Relaxed surfaces of PdBi2 (I4/mmm)

Miller indices refer to the conventional cell with roughly a = 3.4 Å, c = 13.2 Å. A slab's termination, or an adsorbate's site, needn't be the most stable one. Unless it was free, the lattice is the bulk crystal's, which may come from another functional.

A (001) slab (4 Bi and 2 Pd atoms), relaxed in r2SCAN:
6
Lattice="3.3823 0 0 0 3.3823 0 0 0 24.598" pbc="T T F"
Bi 0 0 7.277
Pd 1.691 1.691 9.028
Bi 0 0 10.779
Bi 1.691 1.691 13.819
Pd 0 0 15.57
Bi 1.691 1.691 17.321
